Relaxed structures from a DFT study of the etch step (*O)3SiCl + HF(g) + H2O(g) → (*O)2SiClF + *OH + H2O(g) (HF breaking the Si-O back bond, with H2O as the proton's relay) on α-cristobalite SiO2(101) with 4.9 single silanols per nm²

They can include metastable forms, forms that only their symmetry keeps from distorting, and reference structures, such as a clean host or a free molecule. Many lattices were held, and may come from another functional. Learned potentials proposed many of the starting structures, and made any amorphous part.

A slab (1 Cl, 1 F, 16 H, 63 O and 32 Si atoms), relaxed in r2SCAN+rVV10 with the first 40 atoms held:
113
Lattice="12.8567 0 0 -2.0524 12.6918 0 0 0 25" pbc="T T F"
H 7.08 2.814 6
H 3.353 5.987 6
H -0.375 9.16 6
H 8.755 12.333 6
H 1.73 0.184 6.474
H 10.859 3.357 6.474
H 7.132 6.53 6.474
H 3.405 9.703 6.474
O 5.86 1.102 7.332
O 2.133 4.275 7.332
O 11.262 7.448 7.332
O 7.535 10.621 7.332
Si 6.589 2.542 7.355
Si 2.862 5.715 7.355
Si -0.866 8.888 7.355
Si 8.264 12.061 7.355
Si 2.254 0.295 7.843
O 9.267 0.518 7.774
Si 11.383 3.467 7.843
O 5.539 3.691 7.774
Si 7.656 6.64 7.843
O 1.812 6.864 7.774
Si 3.929 9.813 7.843
O 10.941 10.037 7.774
O 0 2.816 7.898
O 9.129 5.989 7.898
O 5.402 9.162 7.898
O 1.675 12.335 7.898
Si 5.232 0.017 8.345
O 2.383 1.84 8.29
Si 1.505 3.19 8.345
O 11.512 5.013 8.29
Si 10.634 6.363 8.345
O 7.785 8.186 8.29
Si 6.907 9.536 8.345
O 4.058 11.358 8.29
O 7.806 2.577 8.414
O 4.078 5.75 8.414
O 0.351 8.923 8.414
O 9.481 12.096 8.414
Si 5.38 4.894 8.849
Si 9.106 1.72 8.851
O 10.408 2.672 8.868
O 6.679 5.85 8.862
Si 1.649 8.065 8.854
O 2.952 9.023 8.864
Si 10.779 11.237 8.852
O -0.772 12.191 8.864
O 1.523 3.851 9.814
O 10.652 7.038 9.809
O 6.962 10.15 9.827
O 5.264 0.617 9.853
O 5.205 4.298 10.338
O 10.564 10.67 10.346
O 8.902 1.128 10.353
O 1.449 7.494 10.35
H 5.388 11.982 10.768
O 0.027 2.228 11.225
Si 0.821 3.64 11.245
O 9.08 5.5 11.219
Si 9.942 6.87 11.243
Si 4.565 0.505 11.308
Si 6.228 10.013 11.262
O 5.409 8.625 11.359
O 5.197 11.262 11.382
O 1.729 11.79 11.401
O 3.539 1.74 11.532
O -0.195 4.86 11.544
O 8.973 8.12 11.555
Si 9.404 1.482 11.866
Si 5.664 4.578 11.868
Si 1.911 7.713 11.889
Si 11.047 10.915 11.874
O 9.564 3.072 12.074
O 3.375 7.09 12.135
O -0.345 10.281 12.089
O 10.841 0.825 12.166
O 7.127 3.954 12.159
O 5.784 6.155 12.166
O -1.682 12.491 12.207
Si 8.67 4.395 12.336
O 2.017 9.281 12.263
O 5.699 0.67 12.446
Si 12.403 1.175 12.368
O 1.964 3.667 12.389
O 11.097 6.833 12.379
Si 4.914 7.497 12.418
O 7.38 10.072 12.396
Si 1.192 10.657 12.426
Si 3.316 2.839 12.714
Si -0.439 5.959 12.713
Si 8.701 9.203 12.737
O 4.583 3.836 12.815
O 0.837 6.946 12.832
O 8.327 0.856 12.887
O 9.982 10.19 12.852
Si 6.889 0.516 13.5
O -0.189 1.842 13.832
O 8.942 5.001 13.82
O 5.063 8.021 13.939
O 1.385 11.279 13.915
O 2.987 2.13 14.14
H 9.864 4.981 14.122
O -0.808 5.207 14.113
O 8.358 8.444 14.134
H 0.715 1.769 14.171
H 5.945 8.263 14.248
F 4.851 11.778 14.154
H -0.388 4.357 14.292
H 8.752 7.58 14.297
H 3.693 1.656 14.592
H 1.582 10.672 14.633
Cl 6.498 1.809 15.024

A slab (1 Cl, 1 F, 16 H, 63 O and 32 Si atoms), relaxed in r2SCAN+rVV10 with the first 40 atoms held:
113
Lattice="12.8567 0 0 -2.0524 12.6918 0 0 0 25" pbc="T T F"
H 7.08 2.814 6
H 3.353 5.987 6
H -0.375 9.16 6
H 8.755 12.333 6
H 1.73 0.184 6.474
H 10.859 3.357 6.474
H 7.132 6.53 6.474
H 3.405 9.703 6.474
O 5.86 1.102 7.332
O 2.133 4.275 7.332
O 11.262 7.448 7.332
O 7.535 10.621 7.332
Si 6.589 2.542 7.355
Si 2.862 5.715 7.355
Si -0.866 8.888 7.355
Si 8.264 12.061 7.355
Si 2.254 0.295 7.843
O 9.267 0.518 7.774
Si 11.383 3.467 7.843
O 5.539 3.691 7.774
Si 7.656 6.64 7.843
O 1.812 6.864 7.774
Si 3.929 9.813 7.843
O 10.941 10.037 7.774
O 0 2.816 7.898
O 9.129 5.989 7.898
O 5.402 9.162 7.898
O 1.675 12.335 7.898
Si 5.232 0.017 8.345
O 2.383 1.84 8.29
Si 1.505 3.19 8.345
O 11.512 5.013 8.29
Si 10.634 6.363 8.345
O 7.785 8.186 8.29
Si 6.907 9.536 8.345
O 4.058 11.358 8.29
O 7.806 2.577 8.414
O 4.078 5.75 8.414
O 0.351 8.923 8.414
O 9.481 12.096 8.414
Si 10.778 11.238 8.848
Si 9.107 1.719 8.852
O 10.408 2.677 8.863
Si 5.379 4.892 8.852
O 6.681 5.847 8.865
Si 1.65 8.066 8.852
O 2.954 9.022 8.871
O -0.771 12.189 8.868
O 5.241 0.631 9.843
O 1.529 3.838 9.82
O 10.66 7.018 9.819
O 6.922 10.163 9.828
O 5.193 4.301 10.345
O 10.557 10.659 10.338
O 8.935 1.145 10.353
O 1.445 7.498 10.351
O 0.075 2.165 11.227
O 9.135 5.413 11.22
O 5.581 8.365 11.248
Si 4.587 0.446 11.3
Si 0.845 3.59 11.254
Si 9.967 6.802 11.255
Si 6.225 9.857 11.251
O 1.825 11.685 11.385
O 5.035 10.937 11.491
O 3.489 1.607 11.565
O -0.181 4.794 11.576
O 8.977 8.031 11.582
Si 9.436 1.419 11.866
Si 5.679 4.459 11.883
Si 1.938 7.668 11.884
H 4.234 10.558 11.872
Si 11.057 10.866 11.862
O -0.328 10.216 12.036
O 10.878 0.759 12.149
O 7.161 3.849 12.099
O 3.41 7.045 12.078
O 9.603 3 12.164
O -1.646 12.431 12.235
Si 8.689 4.321 12.337
O 5.779 6.001 12.328
O 2.054 9.234 12.303
O 5.715 0.62 12.442
Si 12.434 1.119 12.371
O 2 3.62 12.389
O 11.129 6.782 12.386
Si 4.96 7.387 12.389
O 7.389 9.999 12.37
Si 1.194 10.602 12.41
Si 3.307 2.73 12.727
Si -0.411 5.908 12.732
Si 8.712 9.142 12.736
O 4.625 3.656 12.809
O 0.875 6.892 12.829
O 10 10.125 12.838
O 8.366 0.738 12.861
Si 6.92 0.48 13.483
O -0.17 1.795 13.832
O 8.891 4.974 13.816
O 5.06 8.085 13.845
O 1.345 11.272 13.885
O -0.761 5.18 14.146
O 8.369 8.413 14.149
H 0.739 1.741 14.164
O 2.936 2.044 14.157
H 9.792 4.93 14.168
H 5.939 8.293 14.187
F 4.824 11.75 14.163
H -0.369 4.315 14.312
H 8.722 7.529 14.3
H 3.558 1.416 14.538
H 1.352 10.69 14.649
Cl 6.586 1.809 14.984

A slab (1 Cl, 1 F, 16 H, 63 O and 32 Si atoms), relaxed in r2SCAN+rVV10 with the first 40 atoms held:
113
Lattice="12.8567 0 0 -2.0524 12.6918 0 0 0 25" pbc="T T F"
H 7.08 2.814 6
H 3.353 5.987 6
H -0.375 9.16 6
H 8.755 12.333 6
H 1.73 0.184 6.474
H 10.859 3.357 6.474
H 7.132 6.53 6.474
H 3.405 9.703 6.474
O 5.86 1.102 7.332
O 2.133 4.275 7.332
O 11.262 7.448 7.332
O 7.535 10.621 7.332
Si 6.589 2.542 7.355
Si 2.862 5.715 7.355
Si -0.866 8.888 7.355
Si 8.264 12.061 7.355
Si 2.254 0.295 7.843
O 9.267 0.518 7.774
Si 11.383 3.467 7.843
O 5.539 3.691 7.774
Si 7.656 6.64 7.843
O 1.812 6.864 7.774
Si 3.929 9.813 7.843
O 10.941 10.037 7.774
O 0 2.816 7.898
O 9.129 5.989 7.898
O 5.402 9.162 7.898
O 1.675 12.335 7.898
Si 5.232 0.017 8.345
O 2.383 1.84 8.29
Si 1.505 3.19 8.345
O 11.512 5.013 8.29
Si 10.634 6.363 8.345
O 7.785 8.186 8.29
Si 6.907 9.536 8.345
O 4.058 11.358 8.29
O 7.806 2.577 8.414
O 4.078 5.75 8.414
O 0.351 8.923 8.414
O 9.481 12.096 8.414
Si 10.776 11.239 8.849
Si 9.105 1.718 8.85
O 10.408 2.674 8.864
Si 5.381 4.893 8.85
O 6.682 5.846 8.864
Si 1.65 8.067 8.856
O 2.957 9.018 8.867
O -0.771 12.188 8.868
O 5.268 0.632 9.84
O 1.538 3.806 9.838
O 10.668 7.015 9.818
O 6.91 10.173 9.826
O 8.912 1.143 10.348
O 5.199 4.304 10.345
O 10.532 10.678 10.342
O 1.443 7.515 10.362
O 0.067 2.116 11.224
O 9.171 5.378 11.212
O 5.652 8.307 11.223
Si 4.598 0.393 11.278
Si 0.859 3.529 11.271
Si 9.994 6.774 11.258
Si 6.249 9.82 11.254
O 1.841 11.633 11.329
O 3.485 1.545 11.539
O 5.04 10.867 11.535
O -0.153 4.737 11.611
O 8.992 7.985 11.603
Si 9.426 1.398 11.857
Si 5.694 4.442 11.88
Si 1.946 7.672 11.896
Si 11.059 10.843 11.862
O 3.43 7.059 12.049
O -0.323 10.202 11.975
O 10.859 0.704 12.111
O 7.179 3.837 12.089
O 9.62 2.971 12.172
H 4.417 10.561 12.206
Si 8.711 4.299 12.333
O -1.649 12.403 12.288
O 5.708 0.574 12.44
Si 12.404 1.08 12.365
O 2.003 3.501 12.424
O 5.773 5.97 12.368
O 11.164 6.75 12.378
Si 4.981 7.375 12.374
O 2.038 9.222 12.36
O 7.416 9.963 12.37
Si 1.187 10.595 12.401
Si 3.349 2.654 12.715
Si -0.381 5.876 12.743
Si 8.733 9.104 12.749
O 4.646 3.609 12.79
O 0.911 6.845 12.83
O 10.021 10.085 12.842
O 8.355 0.738 12.867
Si 6.912 0.465 13.483
O -0.264 1.786 13.826
O 8.908 4.956 13.81
O 5.075 8.117 13.809
O 1.289 11.219 13.891
H 1.035 12.14 14.024
O 3.142 1.886 14.146
H 9.811 4.925 14.16
O -0.75 5.163 14.162
H 5.951 8.298 14.172
O 8.385 8.389 14.167
F 4.837 11.736 14.167
H 0.583 1.643 14.264
H -0.387 4.283 14.318
H 8.734 7.504 14.325
H 3.893 1.924 14.751
Cl 6.558 1.795 14.986

A slab (1 Cl, 1 F, 16 H, 63 O and 32 Si atoms), relaxed in r2SCAN+rVV10 with the first 40 atoms held:
113
Lattice="12.8567 0 0 -2.0524 12.6918 0 0 0 25" pbc="T T F"
H 7.08 2.814 6
H 3.353 5.987 6
H -0.375 9.16 6
H 8.755 12.333 6
H 1.73 0.184 6.474
H 10.859 3.357 6.474
H 7.132 6.53 6.474
H 3.405 9.703 6.474
O 5.86 1.102 7.332
O 2.133 4.275 7.332
O 11.262 7.448 7.332
O 7.535 10.621 7.332
Si 6.589 2.542 7.355
Si 2.862 5.715 7.355
Si -0.866 8.888 7.355
Si 8.264 12.061 7.355
Si 2.254 0.295 7.843
O 9.267 0.518 7.774
Si 11.383 3.467 7.843
O 5.539 3.691 7.774
Si 7.656 6.64 7.843
O 1.812 6.864 7.774
Si 3.929 9.813 7.843
O 10.941 10.037 7.774
O 0 2.816 7.898
O 9.129 5.989 7.898
O 5.402 9.162 7.898
O 1.675 12.335 7.898
Si 5.232 0.017 8.345
O 2.383 1.84 8.29
Si 1.505 3.19 8.345
O 11.512 5.013 8.29
Si 10.634 6.363 8.345
O 7.785 8.186 8.29
Si 6.907 9.536 8.345
O 4.058 11.358 8.29
O 7.806 2.577 8.414
O 4.078 5.75 8.414
O 0.351 8.923 8.414
O 9.481 12.096 8.414
Si 5.382 4.893 8.849
Si 9.098 1.715 8.859
O 10.41 2.663 8.869
O 6.682 5.853 8.864
Si 1.65 8.066 8.853
O 2.955 9.021 8.867
Si 10.78 11.239 8.851
O -0.772 12.192 8.87
O 5.258 0.695 9.798
O 1.552 3.79 9.845
O 10.735 6.989 9.822
O 6.841 10.209 9.823
O 5.219 4.31 10.345
O 10.57 10.668 10.348
O 8.864 1.144 10.359
O 1.457 7.501 10.354
O 9.378 5.204 11.182
Si 4.654 0.524 11.271
O 0.176 2.097 11.314
Si 0.929 3.531 11.306
Si 10.112 6.644 11.261
O 5.673 8.428 11.326
Si 6.432 9.85 11.34
O 2.06 11.699 11.409
O 3.454 1.59 11.546
O -0.101 4.724 11.639
O 9.044 7.784 11.625
Si -1.679 10.799 11.843
O 10.911 0.622 11.923
Si 9.447 1.3 11.859
Si 5.745 4.476 11.867
Si 2.016 7.668 11.866
O -0.151 10.297 11.867
O 3.495 7.04 11.992
O 7.234 3.879 12.061
O 5.484 10.961 12.072
O 5.888 0.921 12.241
O 7.764 9.9 12.24
Si 12.415 1.023 12.349
O 9.608 2.844 12.292
Si 8.78 4.229 12.338
O 5.853 6.02 12.315
O 2.151 9.219 12.3
O 11.258 6.714 12.398
Si 5.015 7.396 12.398
Si 1.343 10.615 12.375
O -1.654 12.337 12.35
O 2.073 3.585 12.454
Si 3.403 2.706 12.737
Si 8.958 8.95 12.741
O 4.7 3.665 12.794
Si -0.276 5.867 12.775
O 1.005 6.852 12.835
O 10.294 9.863 12.823
O 8.511 0.564 12.958
H 5.697 1.118 13.163
Si 5.755 11.877 13.374
O 12.509 1.74 13.814
O 8.971 4.962 13.785
O 5.043 8.032 13.886
O 1.28 11.205 13.892
O 3.392 1.958 14.178
H 9.867 4.924 14.151
O -0.613 5.185 14.215
H 8.728 7.337 14.25
O 8.584 8.289 14.176
F 4.382 12.066 14.156
H 2.84 1.173 14.262
H 5.895 8.224 14.294
H -0.134 4.382 14.442
H 2.108 11.22 14.382
H 12.207 1.231 14.571
Cl 6.877 11.041 14.857
